Relaxed crystal structures

Sc3Ni2Zn (Fd-3m), relaxed in r2SCAN:
{"group": "Fd-3m", "origin": 2, "cell": {"a": 11.667}, "sites": [["Sc", "48f", 0.3224, 0.125, 0.125], ["Ni", "32e", 0.2933, 0.2933, 0.2933], ["Zn", "16d", 0.5, 0.5, 0.5]]}

Zr3Ni2Zn (Fd-3m), relaxed in r2SCAN:
{"group": "Fd-3m", "origin": 2, "cell": {"a": 11.734}, "sites": [["Zr", "48f", 0.3231, 0.125, 0.125], ["Ni", "32e", 0.2915, 0.2915, 0.2915], ["Zn", "16d", 0.5, 0.5, 0.5]]}

Zr3Ni2Zn (P4/mmm), relaxed in r2SCAN:
{"group": "P4/mmm", "cell": {"a": 3.254, "c": 9.632}, "sites": [["Zr", "1a", 0, 0, 0], ["Zr", "2g", 0, 0, 0.3223], ["Ni", "2h", 0.5, 0.5, 0.159], ["Zn", "1d", 0.5, 0.5, 0.5]]}

Ti3Ni2Zn (Fd-3m), relaxed in r2SCAN:
{"group": "Fd-3m", "origin": 2, "cell": {"a": 11.051}, "sites": [["Ti", "48f", 0.3185, 0.125, 0.125], ["Ni", "32e", 0.2853, 0.2853, 0.2853], ["Zn", "16d", 0.5, 0.5, 0.5]]}

Sc7Ni3Zn2 (C2/m), relaxed in r2SCAN:
{"group": "C2/m", "cell": {"a": 14.531, "b": 8.431, "c": 8.537, "beta": 124.84}, "sites": [["Sc", "4i", 0.3173, 0, 0.0766], ["Sc", "4i", 0.9389, 0, 0.6931], ["Sc", "8j", 0.1181, 0.1981, 0.6819], ["Sc", "8j", 0.1215, 0.1931, 0.0568], ["Sc", "4f", 0.25, 0.25, 0.5], ["Ni", "4i", 0.2949, 0, 0.3735], ["Ni", "8j", 0.4602, 0.1582, 0.7092], ["Zn", "4i", 0.3011, 0, 0.7253], ["Zn", "2d", 0, 0.5, 0.5], ["Zn", "2b", 0, 0.5, 0]]}

Y2NiZn (Amm2), relaxed in r2SCAN:
{"group": "Amm2", "cell": {"a": 4.385, "b": 3.765, "c": 10.541}, "sites": [["Y", "2a", 0, 0, 0.143], ["Y", "2b", 0.5, 0, 0.8648], ["Ni", "2a", 0, 0, 0.442], ["Zn", "2b", 0.5, 0, 0.5747]]}

Y2NiZn (Amm2), relaxed in MS2:
{"group": "Amm2", "cell": {"a": 4.341, "b": 3.755, "c": 10.508}, "sites": [["Y", "2a", 0, 0, 0.143], ["Y", "2b", 0.5, 0, 0.8632], ["Ni", "2a", 0, 0, 0.4407], ["Zn", "2b", 0.5, 0, 0.5729]]}

Sc6Ni8Zn15 (Fm-3m), relaxed in r2SCAN:
{"group": "Fm-3m", "cell": {"a": 11.864}, "sites": [["Sc", "24e", 0.1983, 0, 0], ["Ni", "32f", 0.1685, 0.1685, 0.1685], ["Zn", "32f", 0.3753, 0.3753, 0.3753], ["Zn", "24d", 0, 0.25, 0.25], ["Zn", "4b", 0.5, 0.5, 0.5]]}

Sc6Ni3Zn2 (I4/mmm), relaxed in r2SCAN:
{"group": "I4/mmm", "cell": {"a": 3.211, "c": 37.244}, "sites": [["Sc", "4e", 0, 0, 0.4587], ["Sc", "4e", 0, 0, 0.3765], ["Sc", "4e", 0, 0, 0.282], ["Ni", "2a", 0, 0, 0], ["Ni", "4e", 0, 0, 0.0829], ["Zn", "4e", 0, 0, 0.1714]]}

Lu6Ni3Zn2 (I4/mmm), relaxed in r2SCAN:
{"group": "I4/mmm", "cell": {"a": 3.347, "c": 38.728}, "sites": [["Lu", "4e", 0, 0, 0.4588], ["Lu", "4e", 0, 0, 0.3767], ["Lu", "4e", 0, 0, 0.2834], ["Ni", "2a", 0, 0, 0], ["Ni", "4e", 0, 0, 0.0831], ["Zn", "4e", 0, 0, 0.1706]]}

Tm6Ni3Zn2 (I4/mmm), relaxed in r2SCAN:
{"group": "I4/mmm", "cell": {"a": 3.376, "c": 38.977}, "sites": [["Tm", "4e", 0, 0, 0.4588], ["Tm", "4e", 0, 0, 0.3769], ["Tm", "4e", 0, 0, 0.284], ["Ni", "2a", 0, 0, 0], ["Ni", "4e", 0, 0, 0.083], ["Zn", "4e", 0, 0, 0.1703]]}

Tm6Ni3Zn2 (Imm2), relaxed in r2SCAN:
{"group": "Imm2", "cell": {"a": 4.165, "b": 3.575, "c": 31.024}, "sites": [["Tm", "2a", 0, 0, 0.5488], ["Tm", "2a", 0, 0, 0.1205], ["Tm", "2b", 0, 0.5, 0.7073], ["Tm", "2b", 0, 0.5, 0.2784], ["Tm", "2a", 0, 0, 0.8745], ["Tm", "2a", 0, 0, 0.449], ["Ni", "2a", 0, 0, 0.6363], ["Ni", "2b", 0, 0.5, 0.1874], ["Ni", "2b", 0, 0.5, 0.8044], ["Zn", "2a", 0, 0, -0.0019], ["Zn", "2a", 0, 0, 0.3526]]}
